Relaxed structures: TiNBr on SnS2

In the stack, the two sheets are strained by up to about 3% to share a cell.

The stack (Br24N24S26Sn13Ti24), relaxed in r2SCAN+rVV10:
111
Lattice="13.301 0 0 -6.6505 11.5903 0 0 0 25.8416" pbc="T T F"
S 7.676 0.298 7.016
S 4.094 1.187 7.014
S 0.511 2.081 7.014
S 10.231 2.972 7.018
S 6.651 3.864 7.018
S 3.07 4.757 7.017
S -0.513 5.649 7.016
S 9.206 6.539 7.018
S 5.627 7.432 7.019
S 2.046 8.321 7.016
S -1.534 9.21 7.015
S -5.116 10.102 7.015
S 4.604 10.995 7.017
Sn -0.001 0 8.463
Sn 9.719 0.892 8.469
Sn 6.139 1.782 8.465
Sn 2.558 2.675 8.463
Sn -1.024 3.567 8.466
Sn 8.697 4.458 8.471
Sn 5.116 5.351 8.47
Sn 1.535 6.241 8.468
Sn -2.046 7.132 8.468
Sn 7.674 8.025 8.471
Sn 4.092 8.916 8.47
Sn 0.513 9.806 8.465
Sn -3.069 10.697 8.462
S 2.047 0.598 9.902
S 11.766 1.491 9.915
S 8.182 2.375 9.921
S 4.599 3.262 9.913
S 1.015 4.162 9.912
S -2.562 5.057 9.92
S 7.16 5.943 9.926
S 3.581 6.83 9.923
S 0.004 7.726 9.916
S -3.574 8.624 9.918
S 6.142 9.514 9.922
S 2.561 10.395 9.921
S -1.018 11.287 9.905
Br 8.621 0.174 13.34
Br 11.949 0.164 13.342
Br -1.348 4.03 13.337
Br 1.982 4.032 13.345
Br 5.304 4.039 13.346
Br 8.625 4.036 13.337
Br -1.359 7.898 13.339
Br 1.971 7.898 13.335
Br 5.297 7.896 13.337
Br 8.617 7.894 13.341
Br 1.972 0.164 13.355
Br 5.293 0.176 13.353
Ti 0.311 0.17 15.328
Ti 3.635 0.17 15.331
Ti 6.961 0.171 15.327
Ti 10.286 0.17 15.325
Ti 0.31 4.033 15.325
Ti 3.635 4.033 15.327
Ti 6.96 4.034 15.325
Ti 10.285 4.034 15.324
Ti -3.015 7.897 15.325
Ti 0.311 7.898 15.324
Ti 3.636 7.897 15.323
Ti 6.961 7.897 15.325
N 0.31 2.102 15.756
N 3.635 2.102 15.757
N 6.961 2.102 15.757
N 10.285 2.101 15.756
N -3.015 5.965 15.756
N 0.31 5.965 15.756
N 3.635 5.965 15.756
N 6.96 5.965 15.757
N -3.016 9.828 15.757
N 0.31 9.829 15.756
N 3.635 9.829 15.756
N 6.961 9.828 15.757
N 5.299 0.17 16.449
N 8.623 0.17 16.447
N 11.947 0.17 16.446
N -1.353 4.033 16.445
N 1.972 4.034 16.448
N 5.299 4.033 16.447
N 8.624 4.034 16.446
N -1.353 7.897 16.446
N 1.972 7.897 16.445
N 5.297 7.897 16.445
N 8.623 7.897 16.447
N 1.971 0.17 16.45
Ti 1.972 2.101 16.879
Ti 5.298 2.102 16.879
Ti 8.623 2.102 16.878
Ti 11.948 2.102 16.878
Ti -1.352 5.965 16.877
Ti 1.974 5.965 16.878
Ti 5.299 5.965 16.878
Ti 8.624 5.965 16.878
Ti -4.678 9.829 16.879
Ti -1.353 9.828 16.878
Ti 1.973 9.829 16.878
Ti 5.297 9.828 16.878
Br 0.31 2.102 18.861
Br 3.636 2.102 18.861
Br 6.961 2.102 18.861
Br 10.287 2.102 18.861
Br -3.016 5.965 18.861
Br 0.31 5.965 18.86
Br 3.635 5.965 18.861
Br 6.96 5.965 18.86
Br -3.014 9.829 18.861
Br 0.31 9.829 18.86
Br 3.636 9.829 18.861
Br 6.961 9.829 18.861
